Relaxed point defects in LuAuSc7Pd5RuCu (P4/nmm)

Each is one defect in a periodic cell, named by the atoms that it adds and removes. Nearby atoms may have rearranged, and its site needn't be the most stable one. Unless it was free, the lattice is the bulk crystal's, which may come from another functional.

One interstitial H atom (Au8Cu8HLu8Pd40Ru8Sc56), relaxed in r2SCAN with the lattice free:
129
Lattice="6.5821 0 0 6.5821 6.5821 0 -16.4553 -16.4553 53.3967" pbc="T T T"
H 2.469 0.821 -0.005
Lu 0.824 0.821 1.308
Lu 4.115 0.821 1.308
Lu 4.128 4.112 1.389
Lu 7.393 4.112 1.389
Au 2.469 -0.813 3.23
Au 2.469 2.454 3.23
Au 5.761 -0.815 3.285
Au 5.761 2.457 3.285
Sc 0.83 0.821 4.983
Sc 4.109 0.821 4.983
Sc 7.415 4.112 4.977
Sc 10.688 4.112 4.977
Pd -0.822 -0.825 6.599
Pd 2.469 -0.826 6.631
Pd 2.469 2.467 6.631
Pd 5.761 2.466 6.599
Sc -2.464 -2.47 8.29
Sc 0.82 -2.47 8.29
Sc 0.821 0.821 8.292
Sc 4.118 0.821 8.292
Pd -0.822 -0.825 9.924
Pd 2.469 -0.826 9.932
Pd 2.469 2.468 9.932
Pd 5.761 2.467 9.924
Sc -2.465 -2.47 11.591
Sc 0.822 -2.47 11.591
Sc 0.823 0.821 11.588
Sc 4.116 0.821 11.588
Pd 2.469 -0.824 13.25
Pd 2.469 2.466 13.25
Pd -0.822 -0.825 13.252
Pd 5.761 2.466 13.252
Sc -2.466 -2.47 14.901
Sc 0.823 -2.47 14.901
Sc 0.823 0.821 14.899
Sc 4.116 0.821 14.899
Pd -4.113 -4.116 16.563
Pd -0.822 -4.116 16.571
Pd -0.822 -0.825 16.571
Pd 2.469 -0.825 16.563
Sc -2.467 -2.47 18.188
Sc 0.824 -2.47 18.188
Sc 0.824 0.821 18.188
Sc 4.115 0.821 18.188
Pd -4.113 -4.116 19.796
Pd -0.822 -4.116 19.797
Pd -0.822 -0.825 19.797
Pd 2.469 -0.825 19.796
Sc -5.759 -5.761 21.528
Sc -2.467 -5.761 21.528
Sc -2.467 -2.47 21.528
Sc 0.824 -2.47 21.528
Ru -4.113 -4.116 23.031
Ru -0.822 -4.116 23.031
Ru -0.822 -0.825 23.031
Ru 2.469 -0.825 23.031
Sc -5.758 -5.761 24.558
Sc -2.467 -5.761 24.558
Sc -2.467 -2.47 24.558
Sc 0.824 -2.47 24.558
Cu -7.404 -7.407 26.107
Cu -4.113 -7.406 26.108
Cu -4.113 -4.117 26.108
Cu -0.822 -4.116 26.107
Cu -5.758 -5.761 27.281
Cu -2.467 -5.761 27.281
Cu -2.467 -2.47 27.28
Cu 0.823 -2.47 27.28
Sc -7.404 -7.407 28.83
Sc -4.113 -7.407 28.829
Sc -4.113 -4.116 28.829
Sc -0.822 -4.116 28.83
Ru -9.05 -9.053 30.356
Ru -5.758 -9.053 30.356
Ru -5.758 -5.761 30.356
Ru -2.467 -5.761 30.356
Sc -7.404 -7.407 31.859
Sc -4.113 -7.407 31.859
Sc -4.113 -4.116 31.859
Sc -0.822 -4.116 31.859
Pd -9.05 -9.053 33.591
Pd -5.758 -9.053 33.591
Pd -5.758 -5.761 33.59
Pd -2.467 -5.761 33.59
Sc -10.695 -10.698 35.199
Sc -7.404 -10.698 35.2
Sc -7.404 -7.407 35.2
Sc -4.113 -7.407 35.199
Pd -9.049 -9.053 36.824
Pd -5.758 -9.053 36.824
Pd -5.759 -5.761 36.817
Pd -2.467 -5.761 36.817
Sc -10.695 -10.699 38.486
Sc -7.404 -10.699 38.488
Sc -7.404 -7.406 38.488
Sc -4.113 -7.406 38.486
Pd -12.341 -12.344 40.135
Pd -9.049 -12.344 40.135
Pd -9.049 -9.053 40.138
Pd -5.759 -9.053 40.138
Sc -10.695 -10.7 41.796
Sc -7.404 -10.699 41.8
Sc -7.404 -7.406 41.8
Sc -4.113 -7.405 41.796
Pd -12.34 -12.344 43.463
Pd -9.05 -12.344 43.463
Pd -9.051 -9.053 43.455
Pd -5.757 -9.053 43.455
Sc -10.695 -10.702 45.098
Sc -7.404 -10.701 45.096
Sc -7.404 -7.404 45.096
Sc -4.113 -7.404 45.098
Pd -12.34 -12.344 46.789
Pd -9.05 -12.344 46.789
Pd -9.05 -9.053 46.756
Pd -5.757 -9.053 46.756
Sc -13.986 -13.995 48.405
Sc -10.695 -13.998 48.411
Sc -7.404 -10.692 48.405
Sc -4.113 -10.689 48.411
Au -9.04 -12.344 50.102
Au -5.768 -12.344 50.102
Au -9.037 -9.053 50.157
Au -5.771 -9.053 50.157
Lu -10.695 -13.976 51.998
Lu -10.695 -10.711 51.998
Lu -13.986 -13.989 52.079
Lu -7.404 -10.698 52.079
